Relaxed structures from a DFT study of an O vacancy holding one H in amorphous In-Ga-Zn oxide (In:Ga:Zn = 5:1:3)

They can include metastable forms and reference structures, such as a clean host or a free molecule. Learned potentials proposed many of the starting structures, and made any amorphous part.

A periodic cell (Ga8HIn40O95Zn24, charge +1), relaxed in r2SCAN:
168
Lattice="12.8931 0 0 0 12.8931 0 0 0 12.8931" pbc="T T T"
O 4.199 10.08 0.129
O 7.599 3.107 0.181
O 5.915 7.92 0.31
O 7.308 10.722 0.26
Zn 9.209 1.946 0.403
O 12.12 8.364 0.581
In 1.271 4.526 0.724
O 4.248 2.569 0.927
O 9.076 8.481 0.947
In 6.216 1.606 0.955
O 12.459 2.946 1.043
O 3.198 5.918 1.127
In 3.974 8.012 1.08
O 8.218 0.655 1.466
O 9.581 5.627 1.585
Zn 7.209 8.947 1.624
Zn 0.976 11.762 1.587
O 6.099 5.434 1.669
O 12.713 5.781 1.721
Zn 0.674 7.768 1.688
In 10.837 9.756 1.743
Zn 4.485 11.221 1.709
In 7.939 4.292 1.919
H 2.712 6.095 1.949
O 5.486 12.823 1.937
Zn 2.839 1.809 2.049
O 9.646 2.911 2.094
O 1.25 0.73 2.174
In 7.491 11.69 2.191
In 4.518 4.177 2.347
Ga 9.359 7.243 2.33
Ga 12.567 1.671 2.439
O 2.351 3.727 2.389
In 11.168 4.367 2.357
O 2.688 11.135 2.535
O 5.952 10.16 2.584
O 12.535 10.758 2.593
O 11.242 0.479 2.791
O 6.313 2.897 2.861
O 9.266 10.657 2.864
O 4.481 7.844 3.069
O 7.794 7.799 3.168
O 10.701 8.062 3.296
In 9.254 1.165 3.382
In 6.166 6.57 3.569
In 1.387 9.711 3.618
O 12.456 3.019 3.732
O 3.715 1.413 3.786
Zn 1.245 4.076 3.9
O 7.7 5.103 3.917
Zn 5.54 0.512 4.004
O 7.399 12.888 4.016
O 4.48 5.319 4.208
In 2.741 12.453 4.21
O 10.731 5.311 4.254
In 11.653 11.907 4.347
In 2.894 7.021 4.351
Zn 9.357 9.31 4.398
O 1.167 5.861 4.518
In 12.152 6.819 4.522
In 5.167 9.628 4.455
O 9.01 2.596 4.932
In 7.021 3.267 4.878
O 0.361 8.517 4.889
O 3.12 9.115 4.946
O 0.992 11.484 4.902
O 4.607 11.646 4.941
Zn 8.87 5.999 5.123
O 9.801 12.861 5.105
O 7.313 9.96 5.183
O 10.799 10.261 5.349
Zn 10.349 3.875 5.536
O 1.699 3.272 5.645
O 5.901 7.649 5.607
Zn 0.023 2.363 5.69
In 8.065 11.822 5.715
O 5.717 1.827 5.791
In 3.6 2.313 5.765
O 12.252 0.57 5.875
O 8.904 7.768 5.957
O 2.83 0.412 6.197
O 6.707 4.623 6.43
O 3.098 6.674 6.449
Ga 7.307 8.603 6.433
In 5.035 5.849 6.511
In 12.188 9.247 6.513
O 11.825 7.041 6.635
Zn 2.037 4.968 6.713
In 10.284 1.097 6.799
O 9.455 5.086 6.807
O 11.474 2.991 6.873
Zn 2.844 8.635 6.851
In 0.947 12.509 6.896
O 3.871 3.98 6.993
In 4.282 11.869 7.109
O 6.479 12.115 7.155
O 4.266 9.769 7.646
O 9.141 11.809 7.592
O 8.558 2.02 7.715
In 9.939 7.024 7.72
O 12.521 11.047 7.676
In 6.492 1.308 7.776
O 1.134 8.685 7.764
In 7.958 4.314 8.076
Zn 11.902 4.249 8.239
O 7.368 9.213 8.157
O 1.073 1.272 8.318
O 0.867 5.141 8.277
O 2.33 11.719 8.339
O 10.945 8.817 8.395
O 4.605 0.607 8.533
O 5.214 5.728 8.627
In 12.884 7.077 8.565
Ga 4.624 3.968 8.692
In 10.659 10.884 8.664
O 10.944 0.747 8.926
In 7.492 11.258 8.908
O 6.261 3.155 8.987
O 8.36 6.334 9.021
Zn 2.778 0.84 9.108
O 11.184 5.818 9.097
In 1.06 10.24 9.195
Ga 12.575 1.465 9.4
Ga 4.429 9.698 9.449
Zn 7.242 7.837 9.562
O 7.269 0.381 9.659
O 3.277 3.275 9.713
In 9.069 1.418 9.772
O 12.511 3.24 9.944
O 8.744 3.558 10.045
In 1.537 4.429 10.216
O 5.625 11.013 10.181
O 2.662 6.278 10.345
Zn 4.562 6.387 10.304
O 5.286 8.235 10.265
O 9.405 11.52 10.336
Zn 5.348 0.232 10.432
O 0.388 8.216 10.385
O 2.807 9.85 10.391
O 12.184 10.774 10.363
In 9.713 5.438 10.64
O 3.266 0.69 11.047
In 6.897 3.642 11.148
O 7.903 8.974 11.058
O 12.764 0.799 11.227
Ga 1.567 7.226 11.424
In 11.131 12.31 11.448
O 5.139 4.784 11.518
O 10.49 7.291 11.507
In 11.652 9.027 11.512
Zn 1.63 0.149 11.701
O 10.16 1.359 11.722
O 5.765 1.763 11.653
In 3.837 2.723 11.718
O 7.853 5.807 11.771
In 11.862 2.804 11.933
In 6.023 9.629 11.868
O 1.799 3.281 12.035
O 0.569 5.759 11.95
Zn 8.806 10.519 11.966
O 10.815 4.533 12.184
Zn 8.659 7.551 12.209
Ga 2.554 10.082 12.19
O 1.367 11.39 12.618
Zn 6.158 6.028 12.71
O 10.657 10.683 12.682
Zn 11.649 6.257 12.824
O 2.167 8.322 12.803

A periodic cell (Ga8HIn40O95Zn24, charge +1), relaxed in HSE06:
168
Lattice="12.8931 0 0 0 12.8931 0 0 0 12.8931" pbc="T T T"
O 4.201 10.078 0.138
O 7.581 3.11 0.197
O 5.89 7.921 0.322
O 7.296 10.716 0.275
Zn 9.187 1.94 0.412
O 12.12 8.423 0.584
In 1.253 4.518 0.727
O 4.256 2.569 0.93
O 9.084 8.49 0.946
In 6.207 1.616 0.973
O 12.413 2.963 1.008
In 3.958 8.015 1.093
O 3.171 5.939 1.16
O 8.207 0.663 1.492
O 9.557 5.621 1.609
O 12.667 5.77 1.637
Zn 7.206 8.955 1.629
Zn 0.98 11.758 1.61
O 6.099 5.421 1.671
Zn 0.675 7.795 1.663
In 10.841 9.783 1.743
Zn 4.489 11.224 1.718
In 7.934 4.282 1.94
O 5.494 12.832 1.95
O 1.214 0.768 2.012
H 2.673 6.088 1.975
Zn 2.834 1.803 2.065
O 9.646 2.918 2.095
In 7.488 11.697 2.2
In 4.51 4.187 2.33
Ga 9.361 7.255 2.317
Ga 12.554 1.685 2.393
O 2.359 3.726 2.376
In 11.158 4.38 2.356
O 5.955 10.174 2.607
O 12.519 10.782 2.619
O 2.696 11.161 2.566
O 11.241 0.506 2.827
O 9.255 10.653 2.847
O 6.29 2.902 2.876
O 4.497 7.847 3.069
O 7.787 7.784 3.152
O 10.696 8.066 3.293
In 9.255 1.171 3.395
In 6.167 6.564 3.555
In 1.385 9.695 3.608
O 12.49 3.026 3.698
O 3.677 1.374 3.807
Zn 1.265 4.108 3.901
O 7.683 5.103 3.925
Zn 5.55 0.515 4.013
O 7.413 12.877 4.027
O 4.487 5.328 4.196
O 1.171 5.964 4.232
O 10.755 5.317 4.255
In 2.931 7.021 4.349
In 2.78 12.401 4.268
Zn 9.377 9.327 4.393
In 11.665 11.926 4.362
In 12.159 6.847 4.507
In 5.182 9.616 4.463
O 8.983 2.616 4.902
In 7.005 3.27 4.88
O 0.349 8.543 4.906
O 1.007 11.486 4.912
O 3.138 9.095 4.951
O 4.627 11.619 4.983
Zn 8.882 6.013 5.092
O 9.806 12.887 5.134
O 7.326 9.967 5.196
O 10.811 10.284 5.348
Zn 10.323 3.877 5.537
Zn 0.01 2.381 5.647
O 1.7 3.312 5.647
O 5.91 7.645 5.616
In 8.079 11.826 5.727
O 5.704 1.824 5.79
In 3.584 2.291 5.769
O 12.272 0.575 5.884
O 8.909 7.77 5.954
O 2.844 0.399 6.231
O 6.678 4.596 6.437
O 3.082 6.63 6.432
Ga 7.319 8.606 6.434
In 5.035 5.842 6.501
In 12.182 9.25 6.513
O 11.839 7.024 6.62
In 10.309 1.1 6.819
Zn 2.097 4.909 6.829
O 9.418 5.087 6.789
O 11.473 3 6.857
Zn 2.839 8.619 6.852
In 0.945 12.496 6.904
O 3.884 3.939 7.006
In 4.304 11.853 7.131
O 6.497 12.127 7.161
O 9.15 11.777 7.596
O 8.559 2.014 7.702
In 9.947 7 7.688
O 4.256 9.768 7.668
O 12.516 11.036 7.685
In 6.492 1.306 7.775
O 1.13 8.672 7.774
In 7.938 4.325 8.07
O 7.368 9.225 8.153
O 1.072 1.225 8.347
Zn 11.928 4.23 8.257
O 0.872 5.147 8.322
O 2.32 11.691 8.335
O 10.945 8.795 8.355
O 4.618 0.576 8.554
O 5.208 5.721 8.604
In 12.865 7.077 8.561
Ga 4.639 3.96 8.703
In 10.653 10.84 8.66
O 10.933 0.784 8.934
In 7.504 11.266 8.906
O 6.266 3.142 8.982
O 8.364 6.342 9.001
Zn 2.772 0.733 9.134
O 11.172 5.811 9.072
In 1.055 10.223 9.195
Ga 12.582 1.452 9.421
Ga 4.434 9.699 9.466
Zn 7.258 7.86 9.561
O 7.294 0.383 9.653
O 3.296 3.315 9.745
In 9.061 1.455 9.754
O 12.532 3.224 9.958
O 8.715 3.573 10.033
O 5.643 11.003 10.194
In 1.554 4.439 10.255
O 2.676 6.285 10.339
Zn 4.573 6.383 10.289
O 5.289 8.239 10.273
O 9.407 11.474 10.322
Zn 5.377 0.231 10.438
O 0.38 8.208 10.379
O 2.805 9.861 10.393
O 12.176 10.758 10.358
In 9.694 5.461 10.609
O 3.229 0.692 11.07
O 7.896 8.967 11.08
O 12.728 0.787 11.241
In 6.894 3.641 11.162
Ga 1.579 7.232 11.403
In 11.1 12.304 11.417
O 5.173 4.801 11.51
O 10.516 7.302 11.494
In 11.67 9.039 11.532
O 10.127 1.355 11.71
O 5.762 1.763 11.662
In 3.833 2.699 11.723
Zn 1.598 0.173 11.779
O 7.87 5.823 11.762
In 11.809 2.801 11.915
O 0.597 5.753 11.925
In 6.023 9.617 11.88
Zn 8.802 10.507 11.984
O 1.826 3.294 12.056
O 10.791 4.536 12.118
Zn 8.689 7.554 12.21
Ga 2.563 10.084 12.191
O 1.381 11.378 12.637
Zn 6.184 6.036 12.718
O 10.653 10.707 12.68
Zn 11.662 6.225 12.768
O 2.183 8.319 12.779

A periodic cell (Ga8HIn40O95Zn24, charge +1), relaxed in r2SCAN:
168
Lattice="12.8931 0 0 0 12.8931 0 0 0 12.8931" pbc="T T T"
O 4.041 9.932 0.112
O 7.654 3.082 0.184
O 7.316 10.713 0.244
O 1.984 7.786 0.318
O 5.96 7.89 0.275
Zn 9.236 1.888 0.42
In 1.597 4.534 0.631
O 12.112 8.307 0.849
O 4.283 2.51 0.887
O 3.479 5.58 0.88
In 3.97 7.665 0.906
In 6.241 1.558 0.983
O 12.405 2.668 0.999
O 9.097 8.478 0.988
O 12.702 5.464 1.407
O 8.221 0.612 1.493
O 6.219 5.441 1.629
O 9.616 5.581 1.608
Zn 7.208 8.901 1.589
Zn 4.443 11.12 1.647
Zn 1.024 11.774 1.615
Zn 0.594 7.255 1.674
In 10.852 9.753 1.845
In 7.985 4.254 1.923
O 5.467 12.741 1.931
Zn 2.879 1.794 2.038
O 9.641 2.841 2.131
In 4.517 4.234 2.201
In 7.475 11.653 2.2
In 11.214 4.234 2.254
Ga 9.359 7.193 2.343
O 2.368 3.662 2.405
O 1.341 0.678 2.505
Ga 12.61 1.593 2.496
O 5.953 10.123 2.559
O 12.629 10.744 2.641
O 2.688 11.046 2.643
O 6.354 2.899 2.817
O 11.247 0.433 2.875
O 4.452 7.803 2.934
O 9.269 10.685 2.917
O 7.802 7.808 3.179
In 9.252 1.118 3.421
O 10.627 8.07 3.369
O 1.181 6.362 3.482
In 6.177 6.571 3.478
O 12.555 3.03 3.669
Zn 1.175 4.342 3.735
O 3.823 1.451 3.756
In 1.4 9.879 3.844
O 7.719 5.089 3.918
Zn 5.542 0.446 4.011
O 11.049 5.244 4.114
O 7.408 12.859 4.052
O 4.542 5.293 4.191
In 2.667 12.592 4.17
In 3.032 6.941 4.253
Zn 9.266 9.283 4.415
In 5.128 9.653 4.403
In 11.639 11.926 4.434
In 12.076 6.936 4.509
In 7.04 3.242 4.837
O 0.374 8.55 4.914
O 3.119 9.032 4.909
O 4.508 11.648 4.937
O 9.082 2.617 4.974
O 0.961 11.566 5.015
O 7.269 9.946 5.187
O 9.795 12.862 5.228
O 10.792 10.226 5.332
Zn 10.376 4.06 5.417
O 1.719 3.586 5.491
Zn 8.328 5.933 5.499
O 5.833 7.634 5.546
Zn 0.092 2.512 5.588
In 3.606 2.413 5.652
O 12.278 0.721 5.817
O 5.738 1.884 5.788
In 8.087 11.784 5.775
O 8.78 7.738 6.043
O 2.761 0.56 6.132
O 3.005 6.611 6.345
O 6.819 4.732 6.394
In 5.021 5.842 6.468
Ga 7.188 8.608 6.454
O 11.837 7.057 6.622
In 12.168 9.283 6.568
In 10.321 1.363 6.696
O 11.543 3.157 6.77
O 9.489 5.067 6.83
Zn 2.797 8.575 6.831
Zn 2.1 4.922 6.896
In 0.893 12.633 6.92
O 3.91 3.975 6.99
In 4.2 11.878 7.078
O 6.422 12.074 7.102
O 8.541 1.958 7.729
In 9.943 7.031 7.72
O 4.152 9.751 7.669
O 12.49 11.11 7.708
O 9.015 11.438 7.686
In 6.478 1.259 7.752
O 1.109 8.712 7.794
In 8.031 4.198 8.095
Zn 11.918 4.288 8.239
O 7.097 9.103 8.186
O 1.096 1.39 8.301
O 0.874 5.203 8.331
O 2.304 11.788 8.277
O 10.985 8.8 8.414
O 4.588 0.6 8.457
O 5.187 5.768 8.572
Ga 4.675 3.992 8.694
In 12.839 7.132 8.655
O 10.961 0.801 8.766
In 10.669 10.881 8.779
O 6.282 3.132 8.937
In 7.311 11.131 8.867
O 8.361 6.298 8.997
Zn 2.775 0.857 9.095
O 11.169 5.835 9.103
In 1.085 10.303 9.2
Ga 12.561 1.488 9.36
Ga 4.359 9.662 9.477
O 7.227 0.278 9.612
Zn 7.233 7.77 9.619
O 3.313 3.343 9.709
In 9.107 1.164 9.785
O 12.51 3.26 9.926
O 8.805 3.469 10.026
In 1.545 4.379 10.212
O 5.555 10.983 10.194
Zn 4.62 6.356 10.319
O 5.251 8.224 10.315
Zn 5.303 0.2 10.414
O 2.745 6.228 10.438
O 2.775 9.959 10.44
O 12.242 10.728 10.421
O 9.558 11.756 10.439
O 0.461 8.117 10.479
In 9.687 5.442 10.62
O 3.391 0.781 10.94
O 7.931 9.088 10.989
In 7.004 3.478 11.118
O 12.794 0.833 11.153
O 5.305 4.699 11.421
Ga 1.61 7.115 11.527
O 10.635 7.306 11.538
In 11.294 12.295 11.578
O 10.186 1.311 11.746
O 5.883 1.694 11.661
In 4.006 2.767 11.669
O 7.938 5.989 11.717
O 0.615 5.53 11.812
In 11.893 9.018 11.75
Zn 1.74 0.867 11.916
In 11.835 2.771 11.91
In 5.985 9.622 11.889
Zn 8.837 10.623 11.947
O 1.854 2.997 12.054
O 10.707 4.439 12.152
Zn 8.798 7.699 12.158
Ga 2.41 10.427 12.219
H 0.953 9.847 12.479
Zn 6.274 5.978 12.661
Zn 11.666 6.065 12.686
O 10.715 10.658 12.755
O 1.882 12.113 12.863

A periodic cell (Ga8HIn40O95Zn24, charge +1), relaxed in HSE06:
168
Lattice="12.8931 0 0 0 12.8931 0 0 0 12.8931" pbc="T T T"
O 4.052 9.942 0.104
O 7.644 3.082 0.197
O 2.002 7.763 0.311
O 5.951 7.89 0.273
O 7.316 10.699 0.256
Zn 9.228 1.882 0.431
In 1.639 4.557 0.619
O 4.294 2.522 0.891
O 3.506 5.586 0.872
In 3.978 7.666 0.906
O 12.134 8.351 0.863
In 6.238 1.57 1
O 12.342 2.63 0.985
O 9.116 8.473 0.993
O 12.716 5.438 1.384
O 8.212 0.617 1.513
O 6.235 5.435 1.633
O 9.617 5.566 1.645
Zn 7.217 8.911 1.587
Zn 1.04 11.774 1.627
Zn 0.588 7.244 1.654
Zn 4.447 11.119 1.651
In 10.86 9.763 1.849
In 7.989 4.246 1.944
O 5.475 12.749 1.932
Zn 2.882 1.819 2.064
O 9.639 2.844 2.143
In 4.531 4.246 2.19
In 7.473 11.659 2.203
In 11.222 4.228 2.257
Ga 9.361 7.194 2.342
O 2.384 3.689 2.396
O 1.336 0.686 2.496
Ga 12.596 1.58 2.483
O 5.954 10.133 2.577
O 12.627 10.753 2.657
O 2.687 11.051 2.667
O 6.35 2.907 2.828
O 11.234 0.436 2.908
O 4.45 7.802 2.926
O 9.26 10.672 2.896
O 7.794 7.797 3.163
In 9.245 1.124 3.434
O 10.623 8.063 3.376
O 1.186 6.378 3.48
In 6.174 6.574 3.464
O 12.57 3.017 3.645
Zn 1.177 4.344 3.729
O 3.811 1.441 3.777
O 7.7 5.093 3.929
In 1.386 9.899 3.865
Zn 5.544 0.439 4.019
O 11.117 5.225 4.12
O 7.415 12.849 4.056
O 4.543 5.313 4.175
In 3.036 6.949 4.242
In 2.667 12.593 4.182
Zn 9.272 9.295 4.406
In 5.125 9.657 4.404
In 12.076 6.947 4.511
In 11.633 11.943 4.455
In 7.03 3.247 4.842
O 0.358 8.565 4.914
O 3.116 9.03 4.895
O 9.062 2.627 4.965
O 0.961 11.586 5.019
O 4.499 11.639 4.951
O 7.271 9.956 5.196
O 10.799 10.24 5.329
O 9.785 12.88 5.252
Zn 10.358 4.074 5.414
O 1.716 3.579 5.489
Zn 8.278 5.941 5.522
O 5.835 7.636 5.548
Zn 0.071 2.518 5.569
In 3.595 2.401 5.665
O 12.272 0.719 5.836
O 5.732 1.894 5.793
In 8.089 11.79 5.781
O 2.758 0.555 6.141
O 8.765 7.736 6.062
O 3.009 6.61 6.324
O 6.797 4.723 6.401
In 5.011 5.841 6.455
Ga 7.184 8.618 6.457
O 11.832 7.063 6.615
In 12.155 9.282 6.568
In 10.318 1.38 6.704
O 11.531 3.165 6.763
O 9.46 5.064 6.827
Zn 2.792 8.575 6.827
Zn 2.097 4.924 6.887
In 0.882 12.627 6.925
O 3.903 3.968 6.984
In 4.197 11.873 7.076
O 6.427 12.093 7.093
O 8.533 1.964 7.726
In 9.943 7.014 7.705
O 4.143 9.762 7.677
O 12.474 11.101 7.713
O 9.009 11.411 7.689
In 6.472 1.264 7.751
O 1.096 8.709 7.796
In 8.015 4.195 8.096
Zn 11.94 4.282 8.247
O 7.081 9.121 8.183
O 1.089 1.357 8.317
O 0.88 5.215 8.339
O 2.289 11.772 8.262
O 10.975 8.787 8.397
O 4.595 0.574 8.457
O 5.173 5.764 8.549
Ga 4.673 3.991 8.683
In 12.825 7.134 8.653
O 10.947 0.846 8.769
In 10.656 10.847 8.779
In 7.296 11.147 8.846
O 6.272 3.127 8.925
O 8.367 6.303 8.992
Zn 2.773 0.807 9.094
O 11.163 5.833 9.089
In 1.078 10.296 9.193
Ga 12.558 1.487 9.367
Ga 4.366 9.667 9.481
O 7.238 0.282 9.603
Zn 7.254 7.795 9.614
O 3.325 3.368 9.726
In 9.102 1.175 9.777
O 12.536 3.255 9.938
O 8.773 3.475 10.024
In 1.56 4.386 10.214
O 5.571 10.978 10.198
Zn 4.625 6.356 10.297
O 5.252 8.232 10.317
Zn 5.307 0.202 10.416
O 2.753 6.231 10.437
O 2.774 9.976 10.425
O 12.244 10.706 10.42
O 9.572 11.739 10.427
O 0.456 8.104 10.477
In 9.676 5.448 10.605
O 3.384 0.791 10.939
O 7.939 9.08 11.008
In 6.997 3.465 11.13
O 12.776 0.824 11.154
O 5.329 4.701 11.416
Ga 1.622 7.123 11.515
O 10.667 7.303 11.542
In 11.287 12.283 11.555
O 10.168 1.301 11.736
O 5.878 1.697 11.669
In 4.008 2.762 11.671
O 7.963 5.998 11.719
O 0.647 5.529 11.806
In 11.912 9.016 11.766
Zn 1.733 0.861 11.916
In 11.812 2.753 11.901
In 5.996 9.612 11.888
Zn 8.845 10.614 11.956
O 1.876 3.007 12.071
O 10.709 4.43 12.102
Zn 8.831 7.696 12.163
Ga 2.425 10.431 12.207
H 0.986 9.809 12.479
Zn 11.698 6.02 12.639
Zn 6.301 5.976 12.665
O 10.727 10.665 12.753
O 1.869 12.099 12.852
